Relaxed point defects in Sc2BeTe4 (Pnma)

Each is one defect in a periodic cell, named by the atoms that it adds and removes. Nearby atoms may have rearranged, and its site needn't be the most stable one. Unless it was free, the lattice is the bulk crystal's, which may come from another functional.

Te in place of one Sc atom (Be8Sc15Te33, charge -1), relaxed in r2SCAN+rVV10:
56
Lattice="0 8.2534 -6.6916 0 8.2534 6.6916 14.2791 0 0" pbc="T T T"
Sc 0.007 8.274 -6.648
Te 9.515 8.333 -5.094
Te 12.976 6.265 -5.023
Te 2.371 8.341 -4.953
Te 13.246 10.352 -4.898
Be 1.286 10.344 -4.012
Sc 7.147 4.161 -3.355
Sc 3.563 6.107 -3.366
Sc 7.13 8.169 -3.389
Sc 10.745 10.312 -3.404
Be 13.097 6.2 -2.594
Te 4.898 7.935 -1.767
Te 8.384 10.296 -1.759
Te 4.787 12.51 -1.76
Te 4.788 4.078 -1.676
Te 11.941 4.197 -1.706
Te 1.099 6.244 -1.674
Te 11.912 8.191 -1.707
Te 11.892 12.474 -1.729
Te 8.261 14.415 -1.666
Te 1.219 2.08 -1.585
Te 8.311 6.148 -1.644
Te 1.202 10.384 -1.582
Be 6.003 6.036 -0.819
Be 5.959 14.441 -0.798
Sc 3.605 2.049 0.047
Sc 0.01 4.169 0.016
Sc 10.705 6.186 -0.022
Sc 14.257 8.28 0.006
Te 3.747 10.352 -0.014
Sc 14.212 12.465 0.037
Sc 10.682 14.452 -0.029
Be 8.343 2.048 0.677
Be 8.419 10.305 0.655
Te 6.063 2.036 1.594
Te 9.509 4.034 1.59
Te 9.513 8.313 1.625
Te 6.161 10.314 1.641
Te 9.511 12.301 1.616
Te 5.91 14.396 1.613
Te 2.384 4.081 1.701
Te 5.905 6.177 1.659
Te 13.047 6.209 1.66
Te 13.136 10.328 1.728
Te 2.322 8.448 1.753
Te 2.03 12.515 1.898
Be 1.116 10.413 2.694
Sc 7.152 4.113 3.294
Sc 3.532 6.259 3.312
Sc 7.144 8.198 3.336
Sc 10.734 10.318 3.317
Be 13.069 6.218 4.088
Te 8.366 10.301 4.944
Te 1.092 6.23 4.971
Te 4.786 8.192 5.034
Te 11.932 8.21 5.001

Te in place of one Sc atom (Be8Sc15Te33, charge -3), loosely relaxed in r2SCAN+rVV10:
56
Lattice="0 8.2534 -6.6916 0 8.2534 6.6916 14.2791 0 0" pbc="T T T"
Sc 0.002 8.266 -6.669
Te 9.494 8.283 -5.057
Te 12.996 6.252 -5.036
Te 13.153 10.337 -4.983
Te 2.338 8.349 -4.945
Be 1.166 10.337 -4.028
Sc 3.556 6.09 -3.373
Sc 7.117 8.173 -3.355
Sc 10.648 10.311 -3.435
Sc 7.218 4.094 -3.317
Be 13.067 6.204 -2.603
Te 4.834 7.979 -1.755
Te 4.786 4.106 -1.663
Te 11.945 4.185 -1.713
Te 1.071 6.223 -1.69
Te 11.872 8.194 -1.738
Te 8.36 10.304 -1.71
Te 4.764 12.544 -1.732
Te 11.861 12.458 -1.749
Te 1.223 2.08 -1.607
Te 8.396 2.052 -1.618
Te 8.285 6.171 -1.617
Te 1.003 10.359 -1.636
Te 8.259 14.425 -1.639
Be 5.979 6.078 -0.791
Be 5.964 14.463 -0.771
Sc 10.717 6.177 -0.055
Sc 10.714 14.462 -0.066
Sc 0 4.155 0.016
Sc 14.214 8.287 -0.031
Te 3.81 10.345 0.004
Sc 14.189 12.425 -0.003
Sc 3.602 2.056 0.056
Be 8.357 2.055 0.791
Be 8.534 10.314 0.759
Te 6.047 2.044 1.648
Te 9.495 4.087 1.628
Te 9.573 8.263 1.649
Te 9.572 12.366 1.64
Te 2.348 4.063 1.725
Te 5.913 6.205 1.688
Te 13.044 6.199 1.65
Te 2.292 8.411 1.716
Te 6.325 10.31 1.715
Te 13.118 10.328 1.738
Te 5.914 14.385 1.661
Te 2.118 12.432 1.797
Be 1.116 10.381 2.656
Sc 7.137 4.134 3.33
Sc 3.543 6.286 3.311
Sc 10.661 10.318 3.306
Sc 7.215 8.272 3.374
Be 13.058 6.198 4.086
Te 1.079 6.205 4.976
Te 4.793 8.209 5.044
Te 11.949 8.215 4.984

Te in place of one Sc atom (Be8Sc15Te33, charge -2, atomic moments summing to 0.6 μB), loosely relaxed in r2SCAN+rVV10:
56
Lattice="0 8.2534 -6.6916 0 8.2534 6.6916 14.2791 0 0" pbc="T T T"
Sc 0.001 8.275 -6.655
Te 9.498 8.304 -5.066
Te 12.988 6.247 -5.031
Te 2.349 8.345 -4.943
Te 13.19 10.345 -4.944
Be 1.214 10.341 -4.021
Sc 3.561 6.093 -3.365
Sc 7.122 8.17 -3.365
Sc 10.686 10.309 -3.419
Sc 7.176 4.121 -3.33
Be 13.078 6.199 -2.599
Te 4.855 7.958 -1.756
Te 4.784 4.09 -1.664
Te 11.94 4.19 -1.705
Te 1.077 6.232 -1.673
Te 11.892 8.191 -1.714
Te 8.371 10.298 -1.73
Te 4.786 12.53 -1.739
Te 11.873 12.468 -1.735
Te 1.219 2.081 -1.595
Te 8.292 6.158 -1.625
Te 1.108 10.365 -1.608
Te 8.261 14.421 -1.65
Be 5.985 6.057 -0.799
Be 5.964 14.462 -0.779
Sc 0 4.158 0.023
Sc 10.706 6.183 -0.04
Sc 14.235 8.286 -0.014
Te 3.77 10.368 0.011
Sc 14.202 12.436 0.008
Sc 10.696 14.456 -0.047
Sc 3.599 2.055 0.064
Be 8.348 2.05 0.743
Be 8.467 10.308 0.712
Te 6.054 2.038 1.634
Te 9.503 4.06 1.614
Te 9.534 8.286 1.641
Te 9.537 12.33 1.633
Te 5.91 14.392 1.643
Te 2.359 4.074 1.72
Te 5.904 6.191 1.676
Te 13.041 6.207 1.653
Te 2.307 8.427 1.737
Te 6.234 10.309 1.687
Te 13.128 10.329 1.733
Te 2.072 12.473 1.843
Be 1.117 10.395 2.676
Sc 7.149 4.126 3.311
Sc 3.542 6.276 3.319
Sc 10.696 10.316 3.309
Sc 7.168 8.231 3.36
Be 13.061 6.207 4.084
Te 1.079 6.221 4.981
Te 4.786 8.207 5.045
Te 11.938 8.21 4.993
Te 8.386 10.3 5.014

Be in place of one Te atom (Be9Sc16Te31, charge +2), relaxed in r2SCAN+rVV10:
56
Lattice="0 8.2534 -6.6916 0 8.2534 6.6916 14.2791 0 0" pbc="T T T"
Te 9.508 8.373 -5.06
Te 5.917 6.193 -5.009
Te 12.941 6.293 -5.021
Te 2.358 8.247 -4.917
Te 13.336 10.333 -4.724
Be 1.3 10.208 -3.657
Sc 3.571 6.02 -3.437
Sc 7.151 8.285 -3.413
Sc 10.725 10.367 -3.373
Sc 7.145 4.149 -3.347
Be 13.021 6.263 -2.596
Be 2.198 8.521 -2.359
Te 1.112 6.272 -1.788
Te 11.97 4.237 -1.673
Te 4.666 8.184 -1.707
Te 11.921 8.249 -1.672
Te 8.345 10.332 -1.732
Te 11.914 12.509 -1.71
Te 1.235 2.119 -1.597
Te 4.747 4.152 -1.643
Te 8.121 6.249 -1.595
Te 4.753 12.452 -1.648
Te 8.176 14.468 -1.647
Be 5.83 6.131 -0.697
Be 5.888 14.456 -0.738
Sc 10.595 14.509 -0.068
Sc 14.21 0.086 0.024
Sc 10.628 6.231 -0.036
Sc 14.267 8.269 0.001
Sc 3.659 10.302 -0.005
Sc 3.603 2.069 0.084
Sc 0.01 4.115 0.132
Sc 14.137 12.58 0.082
Be 8.363 2.102 0.685
Be 8.349 10.343 0.696
Te 6.065 2.083 1.591
Te 9.5 4.087 1.627
Te 13.036 6.254 1.63
Te 9.482 8.363 1.646
Te 6.031 10.337 1.597
Te 2.301 12.257 1.59
Te 9.473 12.352 1.615
Te 5.842 6.211 1.714
Te 2.341 8.349 1.665
Te 13.218 10.361 1.655
Te 2.341 3.92 1.913
Be 1.192 10.304 2.641
Sc 7.122 4.146 3.319
Sc 7.105 8.276 3.336
Sc 10.733 10.382 3.281
Sc 3.502 6.196 3.383
Be 13.049 6.27 4.077
Te 1.056 6.236 5.012
Te 11.901 8.262 4.983
Te 8.38 10.339 4.953
Te 4.725 8.199 5.055

Be in place of one Te atom (Be9Sc16Te31, charge +4), relaxed in r2SCAN+rVV10:
56
Lattice="0 8.2534 -6.6916 0 8.2534 6.6916 14.2791 0 0" pbc="T T T"
Sc 14.248 8.255 -6.609
Te 13.082 6.182 -4.973
Te 5.883 6.326 -4.886
Te 9.418 8.33 -4.938
Te 2.392 8.354 -4.934
Te 13.173 10.319 -4.887
Be 1.189 10.317 -4.005
Sc 7.271 4.278 -3.435
Sc 3.437 6.198 -3.303
Sc 10.778 10.32 -3.239
Sc 7.213 8.106 -3.039
Sc 7.212 12.526 -3.04
Be 13.058 6.174 -2.556
Te 1.078 6.165 -1.657
Te 1.118 2.065 -1.618
Te 4.796 4.133 -1.553
Te 11.91 4.162 -1.642
Te 11.91 8.155 -1.639
Te 1.25 10.318 -1.593
Te 8.323 10.316 -1.611
Te 11.911 12.482 -1.64
Te 8.274 6.087 -1.469
Te 4.784 8.108 -1.536
Te 4.788 12.525 -1.535
Te 8.276 14.541 -1.472
Be 5.995 6.158 -0.604
Be 5.997 14.477 -0.606
Sc 3.358 2.068 -0.018
Sc 0.011 8.246 0.038
Sc 0.012 12.391 0.035
Sc 14.246 4.127 0.083
Sc 10.783 6.149 0.06
Sc 3.546 10.316 0.07
Sc 10.785 14.486 0.06
Be 8.933 2.063 0.606
Be 8.402 10.316 0.826
Te 13.079 6.199 1.718
Te 9.569 8.317 1.66
Te 13.193 10.32 1.728
Te 9.563 12.317 1.658
Te 2.385 4.032 1.76
Te 9.411 4.051 1.752
Te 5.882 6.059 1.807
Te 2.373 8.339 1.764
Te 6.039 10.313 1.789
Te 2.372 12.296 1.761
Be 1.191 10.317 2.649
Sc 7.277 8.099 3.26
Sc 10.829 10.319 3.327
Sc 3.44 6.18 3.39
Be 13.06 6.213 4.136
Be 5.839 10.314 4.314
Te 1.081 6.218 5.035
Te 8.282 10.316 4.982
Te 4.789 8.246 5.137
Te 11.909 8.221 5.051

Be in place of one Te atom (Be9Sc16Te31, charge -2, atomic moments summing to 1.1 μB), loosely relaxed in r2SCAN+rVV10:
56
Lattice="0 8.2534 -6.6916 0 8.2534 6.6916 14.2791 0 0" pbc="T T T"
Te 9.56 8.293 -5.067
Te 5.893 6.178 -4.996
Te 13.211 10.317 -4.954
Te 2.341 8.305 -4.945
Be 1.227 10.316 -4.038
Sc 7.034 8.523 -3.648
Sc 10.709 10.317 -3.408
Sc 7.141 4.155 -3.291
Sc 3.567 6.189 -3.3
Be 13.065 6.202 -2.652
Te 8.369 10.317 -1.754
Te 11.922 4.217 -1.712
Te 1.078 6.197 -1.733
Te 8.194 6.327 -1.708
Te 4.792 8.236 -1.69
Te 11.943 8.204 -1.71
Te 4.792 12.394 -1.691
Te 11.939 12.428 -1.708
Te 8.193 14.313 -1.703
Te 1.334 2.065 -1.576
Te 8.328 2.062 -1.616
Te 4.793 4.229 -1.594
Te 1.233 10.316 -1.607
Be 5.933 6.251 -0.735
Be 5.932 14.376 -0.733
Sc 10.594 6.213 -0.083
Sc 10.597 14.432 -0.092
Sc 0.021 0.007 -0.001
Sc 0.021 4.122 -0.002
Sc 14.277 8.256 0.038
Sc 3.63 10.314 0.018
Sc 14.277 12.377 0.038
Sc 3.802 2.056 0.222
Be 8.341 10.319 0.689
Be 8.299 2.065 0.969
Be 6.153 2.057 1.387
Te 9.562 4.09 1.625
Te 13.007 6.191 1.616
Te 9.486 8.343 1.65
Te 6.068 10.316 1.637
Te 9.486 12.295 1.645
Te 13.001 14.445 1.611
Te 2.349 4.071 1.741
Te 5.895 6.194 1.693
Te 2.365 8.335 1.728
Te 2.367 12.297 1.727
Te 13.192 10.317 1.775
Be 1.213 10.316 2.684
Sc 7.039 3.859 3.051
Sc 3.566 6.187 3.39
Sc 7.137 8.225 3.401
Sc 10.683 10.321 3.371
Be 13.066 6.179 4.043
Te 1.08 6.186 4.963
Te 11.927 8.169 4.973
Te 4.79 8.146 5.095

Be in place of one Te atom (Be9Sc16Te31, charge +3, atomic moments summing to 0.6 μB), relaxed in r2SCAN+rVV10:
56
Lattice="0 8.2534 -6.6916 0 8.2534 6.6916 14.2791 0 0" pbc="T T T"
Sc 14.247 8.254 -6.616
Te 13.093 6.183 -4.968
Te 5.883 6.32 -4.913
Te 2.388 8.346 -4.931
Te 9.419 8.325 -4.934
Te 13.173 10.319 -4.887
Be 1.192 10.315 -4.008
Sc 7.244 4.279 -3.417
Sc 3.476 6.197 -3.291
Sc 10.764 10.318 -3.239
Sc 7.2 8.081 -3.045
Sc 7.202 12.549 -3.045
Be 13.062 6.173 -2.546
Te 1.083 6.171 -1.656
Te 1.084 14.461 -1.657
Te 1.116 2.065 -1.627
Te 11.903 4.164 -1.639
Te 11.915 8.16 -1.637
Te 1.255 10.317 -1.588
Te 8.31 10.313 -1.624
Te 11.916 12.476 -1.637
Te 4.799 4.129 -1.544
Te 8.303 6.093 -1.48
Te 4.784 8.116 -1.533
Te 4.788 12.519 -1.534
Te 8.305 14.541 -1.483
Be 6.015 6.156 -0.639
Be 6.017 14.479 -0.639
Sc 3.354 2.065 -0.008
Sc 0.016 8.251 0.046
Sc 0.016 12.383 0.045
Sc 14.245 4.127 0.077
Sc 10.785 6.159 0.07
Sc 3.553 10.317 0.092
Sc 10.789 14.478 0.07
Be 8.923 2.06 0.612
Be 8.379 10.32 0.829
Te 9.549 12.325 1.648
Te 13.09 6.199 1.724
Te 9.552 8.315 1.65
Te 13.187 10.319 1.737
Te 2.383 4.035 1.762
Te 9.414 4.051 1.754
Te 5.884 6.066 1.78
Te 2.374 8.331 1.771
Te 6.024 10.315 1.786
Te 2.373 12.304 1.77
Be 1.19 10.316 2.638
Sc 7.249 8.101 3.275
Sc 10.774 10.322 3.304
Sc 3.474 6.18 3.397
Be 13.062 6.213 4.146
Be 5.838 10.318 4.324
Te 8.29 10.315 4.992
Te 11.905 8.221 5.051
Te 4.795 8.252 5.142

Be in place of one Te atom (Be9Sc16Te31, charge +1, atomic moments summing to 0.6 μB), loosely relaxed in r2SCAN+rVV10:
56
Lattice="0 8.2534 -6.6916 0 8.2534 6.6916 14.2791 0 0" pbc="T T T"
Te 9.503 8.361 -5.058
Te 5.923 6.193 -5.008
Te 2.369 8.242 -4.938
Te 13.33 10.331 -4.742
Be 1.282 10.204 -3.625
Sc 3.591 6.046 -3.399
Sc 7.135 8.276 -3.395
Sc 10.723 10.363 -3.38
Be 13.036 6.256 -2.617
Be 2.225 8.491 -2.398
Te 1.122 6.274 -1.784
Te 11.965 4.239 -1.672
Te 4.673 8.219 -1.686
Te 11.933 8.245 -1.704
Te 8.343 10.335 -1.729
Te 11.92 12.494 -1.719
Te 1.223 2.116 -1.583
Te 4.761 4.158 -1.615
Te 8.133 6.238 -1.596
Te 4.748 12.456 -1.649
Be 5.838 6.147 -0.695
Be 5.895 14.452 -0.739
Sc 0.047 8.377 -0.073
Sc 10.622 14.488 -0.059
Sc 14.216 0.055 0.031
Sc 10.65 6.247 -0.036
Sc 3.498 10.327 -0.039
Sc 14.215 12.427 0.049
Sc 3.595 2.076 0.092
Sc 0.006 4.154 0.128
Be 8.369 2.101 0.694
Be 8.308 10.347 0.705
Te 6.066 2.084 1.59
Te 9.501 4.096 1.629
Te 13.056 6.307 1.608
Te 9.476 8.37 1.638
Te 5.986 10.347 1.588
Te 9.467 12.348 1.619
Te 12.99 14.473 1.64
Te 5.834 6.22 1.719
Te 2.337 8.349 1.684
Te 13.197 10.34 1.706
Te 2.307 12.29 1.655
Te 2.332 3.92 1.925
Be 1.19 10.314 2.644
Sc 7.119 4.151 3.325
Sc 7.095 8.305 3.324
Sc 10.734 10.384 3.287
Sc 7.127 12.382 3.334
Sc 3.487 6.208 3.395
Be 13.048 6.259 4.056
Te 1.047 6.202 5.003
Te 8.185 6.227 5.039
Te 11.902 8.246 4.994
Te 8.378 10.343 4.962
Te 4.734 8.205 5.069

Be in place of one Te atom (Be9Sc16Te31, charge -1, atomic moments summing to 0.6 μB), loosely relaxed in r2SCAN+rVV10:
56
Lattice="0 8.2534 -6.6916 0 8.2534 6.6916 14.2791 0 0" pbc="T T T"
Te 9.524 8.291 -5.063
Te 5.901 6.235 -4.989
Te 13.208 10.317 -4.958
Te 2.342 8.305 -4.945
Be 1.224 10.315 -4.036
Sc 7.09 8.483 -3.524
Sc 10.735 10.317 -3.418
Sc 7.142 4.155 -3.299
Sc 3.56 6.194 -3.288
Be 13.058 6.2 -2.651
Te 11.911 4.215 -1.71
Te 1.076 6.198 -1.735
Te 8.198 6.317 -1.682
Te 4.795 8.235 -1.672
Te 11.943 8.207 -1.718
Te 8.391 10.323 -1.734
Te 4.806 12.386 -1.679
Te 11.936 12.432 -1.716
Te 8.189 14.293 -1.704
Te 1.291 2.065 -1.603
Te 8.326 2.066 -1.617
Te 4.8 4.209 -1.592
Te 1.238 10.318 -1.606
Be 5.928 6.241 -0.728
Be 5.933 14.384 -0.732
Sc 10.625 6.228 -0.08
Sc 10.612 14.421 -0.095
Sc 0.01 4.128 -0.003
Sc 0.003 8.259 0.036
Sc 3.617 10.316 0.042
Sc 0 12.379 0.035
Sc 3.678 2.065 0.156
Be 8.344 10.323 0.71
Be 8.349 2.089 0.944
Be 6.165 2.039 1.181
Te 9.545 4.105 1.649
Te 13.009 6.192 1.621
Te 6.068 10.319 1.645
Te 9.486 12.303 1.65
Te 12.995 14.449 1.613
Te 2.343 4.075 1.747
Te 5.903 6.154 1.703
Te 2.369 8.322 1.732
Te 9.486 8.34 1.651
Te 2.371 12.31 1.729
Te 13.189 10.316 1.765
Be 1.216 10.316 2.659
Sc 7.062 3.847 3.099
Sc 3.563 6.177 3.403
Sc 7.14 8.224 3.395
Sc 10.698 10.321 3.365
Be 13.061 6.184 4.047
Te 1.079 6.185 4.96
Te 11.918 8.173 4.976
Te 4.794 8.167 5.103
Sc 0.011 8.254 6.689

Be in place of one Sc atom (Be9Sc15Te32, charge -1), loosely relaxed in r2SCAN+rVV10:
56
Lattice="0 8.2534 -6.6916 0 8.2534 6.6916 14.2791 0 0" pbc="T T T"
Sc 14.268 8.256 -6.687
Te 9.468 8.35 -5.057
Te 5.885 6.229 -4.985
Te 2.326 8.339 -4.967
Te 13.163 10.324 -4.991
Be 1.158 10.326 -3.994
Sc 3.465 6.114 -3.371
Sc 10.734 10.355 -3.396
Sc 7.102 8.267 -3.317
Sc 7.042 12.436 -3.238
Be 13.052 6.208 -2.648
Te 4.768 4.17 -1.654
Te 11.915 4.205 -1.714
Te 1.059 6.192 -1.723
Te 8.238 6.188 -1.662
Te 11.896 8.188 -1.714
Te 8.367 10.343 -1.722
Te 11.91 12.465 -1.701
Te 1.251 2.07 -1.623
Te 4.717 8.214 -1.631
Te 1.304 10.322 -1.609
Te 4.735 12.483 -1.606
Be 5.923 6.176 -0.854
Be 5.895 14.461 -0.77
Sc 0.044 8.312 -0.081
Sc 0.004 4.135 0.012
Sc 10.689 6.183 -0.025
Sc 0.071 12.323 0.007
Sc 10.667 14.449 -0.034
Sc 3.583 2.069 0.075
Be 8.337 2.088 0.71
Be 8.329 10.279 0.702
Be 4.651 8.434 0.81
Te 6.003 10.353 1.519
Te 6.052 2.115 1.642
Te 13.05 6.221 1.613
Te 5.857 6.283 1.623
Te 9.509 8.328 1.628
Te 9.463 12.29 1.61
Te 13.013 14.43 1.617
Te 2.334 4.058 1.732
Te 9.426 4.097 1.654
Te 2.401 8.32 1.728
Te 2.388 12.334 1.678
Te 13.262 10.283 1.764
Be 1.332 10.386 2.625
Sc 7.141 8.343 3.319
Sc 10.78 10.33 3.291
Sc 7.106 12.386 3.325
Sc 3.507 6.191 3.433
Be 13.05 6.194 4.043
Te 1.05 6.191 4.975
Te 4.793 8.241 5.04
Te 11.906 8.183 4.977
Te 8.401 10.354 4.963
Te 8.211 6.263 5.052

Sc in place of one Te atom (Be8Sc17Te31, charge +1), loosely relaxed in r2SCAN+rVV10:
56
Lattice="0 8.2534 -6.6916 0 8.2534 6.6916 14.2791 0 0" pbc="T T T"
Te 5.865 6.234 -4.953
Te 9.467 8.329 -5.035
Te 13.214 10.318 -4.964
Be 1.196 10.32 -4.136
Sc 10.726 10.309 -3.363
Sc 7.121 4.123 -3.303
Sc 7.12 8.303 -3.305
Sc 3.543 6.156 -3.207
Be 13.06 6.206 -2.635
Te 11.915 4.224 -1.702
Te 1.071 6.241 -1.716
Te 11.914 8.192 -1.708
Te 1.266 10.293 -1.696
Te 8.361 10.358 -1.699
Te 11.892 12.464 -1.696
Te 1.236 2.104 -1.637
Te 4.771 4.178 -1.584
Te 8.196 6.217 -1.621
Te 4.752 8.225 -1.641
Te 4.793 12.486 -1.591
Te 8.271 14.475 -1.643
Be 5.904 6.222 -0.712
Be 6.085 14.47 -0.687
Sc 0.037 0.074 0.015
Sc 14.273 4.167 0.004
Sc 10.659 6.21 -0.032
Sc 14.267 8.297 0.009
Sc 3.571 10.323 0.045
Sc 14.268 12.371 -0.045
Sc 10.719 14.476 0.008
Sc 3.541 2.039 0.084
Sc 3.332 14.456 0.06
Be 8.324 2.065 0.734
Be 8.335 10.35 0.735
Te 9.505 4.052 1.632
Te 13.03 6.218 1.65
Te 9.501 8.361 1.639
Te 13.111 14.472 1.623
Te 6.019 2.09 1.661
Te 2.37 4.018 1.725
Te 5.879 6.22 1.71
Te 2.352 8.353 1.717
Te 6.031 10.334 1.651
Te 13.163 10.35 1.709
Te 9.464 12.357 1.654
Te 2.317 12.342 1.77
Be 1.113 10.25 2.638
Sc 7.168 4.169 3.314
Sc 7.158 8.267 3.313
Sc 10.715 10.366 3.318
Sc 3.508 6.199 3.356
Be 12.931 6.22 4.083
Te 1.069 6.232 4.934
Te 11.936 8.24 5.024
Te 8.365 10.314 4.994
Te 4.765 8.192 5.113

Sc in place of one Te atom (Be8Sc17Te31, charge +3, atomic moments summing to 1.1 μB), loosely relaxed in r2SCAN+rVV10:
56
Lattice="0 8.2534 -6.6916 0 8.2534 6.6916 14.2791 0 0" pbc="T T T"
Te 13.09 6.241 -5.053
Te 5.878 6.218 -4.966
Te 9.481 8.326 -5.039
Te 13.203 10.291 -4.972
Be 0.88 10.868 -3.817
Sc 10.713 10.307 -3.359
Sc 7.177 4.116 -3.331
Sc 7.139 8.305 -3.314
Sc 3.536 6.158 -3.207
Be 13.05 6.213 -2.617
Te 11.91 4.218 -1.715
Te 1.073 6.245 -1.718
Te 4.742 8.236 -1.663
Te 11.912 8.201 -1.698
Te 8.357 10.357 -1.705
Te 11.899 12.44 -1.67
Te 1.28 2.046 -1.578
Te 4.817 4.215 -1.607
Te 8.211 6.221 -1.64
Te 1.255 10.31 -1.576
Te 4.791 12.472 -1.625
Be 5.941 6.274 -0.716
Be 6.105 14.453 -0.705
Sc 3.697 2.123 -0.031
Sc 14.259 4.15 -0.042
Sc 10.658 6.207 -0.041
Sc 14.222 8.26 0.039
Sc 14.217 12.37 0.037
Sc 10.68 14.454 0.017
Sc 3.638 10.32 0.074
Sc 3.352 14.393 0.051
Be 8.358 2.063 0.723
Be 8.345 10.33 0.721
Te 6.038 2.082 1.632
Te 9.525 4.049 1.62
Te 13.031 6.177 1.649
Te 9.511 8.35 1.624
Te 9.48 12.34 1.631
Te 2.387 3.996 1.699
Te 5.901 6.219 1.699
Te 2.355 8.347 1.702
Te 6.05 10.327 1.654
Te 13.179 10.33 1.766
Te 2.319 12.316 1.809
Be 1.13 10.199 2.702
Sc 7.203 4.156 3.285
Sc 3.516 6.199 3.293
Sc 7.193 8.257 3.306
Sc 10.709 10.37 3.302
Be 12.914 6.178 4.062
Te 1.064 6.203 4.934
Te 8.282 6.206 5.03
Te 11.872 8.197 4.969
Te 8.37 10.312 4.988
Te 4.759 8.156 5.096
Sc 14.163 8.27 6.599

Sc in place of one Te atom (Be8Sc17Te31, charge +5), loosely relaxed in r2SCAN+rVV10:
56
Lattice="0 8.2534 -6.6916 0 8.2534 6.6916 14.2791 0 0" pbc="T T T"
Te 13.094 6.232 -5.039
Te 9.503 8.317 -5.036
Te 2.469 8.397 -5.04
Te 5.9 6.282 -4.948
Be 1.034 10.317 -4.139
Sc 3.503 6.168 -3.319
Sc 10.776 10.318 -3.313
Sc 7.333 8.06 -3.198
Sc 3.606 10.318 -3.211
Be 13.075 6.194 -2.616
Te 8.345 10.31 -1.767
Te 4.815 4.214 -1.656
Te 11.893 4.206 -1.749
Te 1.107 6.173 -1.725
Te 11.941 8.184 -1.712
Te 1.257 10.317 -1.658
Te 11.941 12.45 -1.71
Te 4.84 8.238 -1.629
Te 4.841 12.394 -1.627
Te 8.258 6.074 -1.54
Te 8.262 14.564 -1.544
Be 5.994 6.103 -0.655
Be 5.999 14.54 -0.657
Sc 3.463 2.066 -0.343
Sc 14.194 4.127 -0.084
Sc 10.756 6.204 -0.01
Sc 14.259 8.185 0.006
Sc 14.261 12.448 0.009
Sc 10.758 14.432 -0.01
Sc 3.607 10.312 0.256
Be 9.057 2.063 0.488
Be 8.375 10.317 0.676
Te 9.516 8.323 1.582
Te 6.085 10.318 1.627
Te 13.19 10.317 1.613
Te 9.51 12.314 1.579
Te 13.142 2.064 1.651
Te 2.466 3.986 1.651
Te 9.501 4.062 1.654
Te 5.902 6.099 1.745
Te 13.095 6.145 1.652
Te 2.345 8.275 1.7
Te 2.35 12.347 1.707
Be 1.176 10.31 2.529
Sc 10.777 10.321 3.231
Sc 7.194 8.261 3.27
Sc 7.191 12.375 3.272
Sc 3.508 6.21 3.376
Sc 7.333 4.317 3.498
Be 13.08 6.188 4.077
Te 11.895 8.176 4.939
Te 1.099 10.315 4.943
Te 8.379 10.317 4.935
Te 1.112 6.204 4.973
Te 4.813 8.171 5.029
Sc 14.191 8.252 6.608

Sc in place of one Te atom (Be8Sc17Te31, charge -1), loosely relaxed in r2SCAN+rVV10:
56
Lattice="0 8.2534 -6.6916 0 8.2534 6.6916 14.2791 0 0" pbc="T T T"
Sc 0.25 8.423 -6.478
Te 13.129 6.239 -5.051
Te 5.893 6.229 -4.953
Te 9.461 8.354 -5.023
Te 13.115 10.363 -4.94
Be 1.232 10.274 -4.38
Sc 7.063 4.146 -3.273
Sc 7.098 8.31 -3.29
Sc 10.706 10.35 -3.349
Sc 3.553 6.169 -3.222
Be 13.06 6.215 -2.629
Te 1.249 10.317 -1.771
Te 8.361 2.085 -1.673
Te 11.926 4.232 -1.685
Te 1.066 6.237 -1.713
Te 11.901 8.214 -1.713
Te 8.35 10.379 -1.67
Te 11.887 12.512 -1.697
Te 1.226 2.132 -1.65
Te 8.186 6.227 -1.586
Te 4.732 8.236 -1.621
Te 4.78 12.5 -1.574
Te 8.283 14.489 -1.622
Te 4.724 4.157 -1.547
Be 5.872 6.201 -0.724
Be 6.084 14.516 -0.707
Sc 0.009 12.387 -0.066
Sc 10.673 6.229 -0.022
Sc 14.275 8.322 -0.02
Sc 3.512 10.322 0.039
Sc 10.753 14.532 0.021
Sc 0.011 4.134 0.064
Sc 3.346 14.454 0.096
Sc 3.322 1.913 0.301
Be 8.294 2.088 0.755
Be 8.335 10.375 0.774
Te 9.472 4.089 1.64
Te 6.012 10.35 1.642
Te 5.993 2.116 1.667
Te 5.883 6.25 1.717
Te 13.031 6.255 1.665
Te 2.327 8.349 1.72
Te 9.493 8.369 1.665
Te 13.145 10.367 1.698
Te 9.474 12.374 1.686
Te 2.356 4.152 1.753
Te 2.312 12.334 1.775
Be 1.094 10.247 2.623
Sc 7.139 4.186 3.337
Sc 3.539 6.238 3.395
Sc 7.117 8.296 3.359
Sc 10.712 10.367 3.359
Be 12.948 6.279 4.102
Te 1.088 6.289 4.97
Te 12.021 8.298 5.093
Te 4.75 8.227 5.155
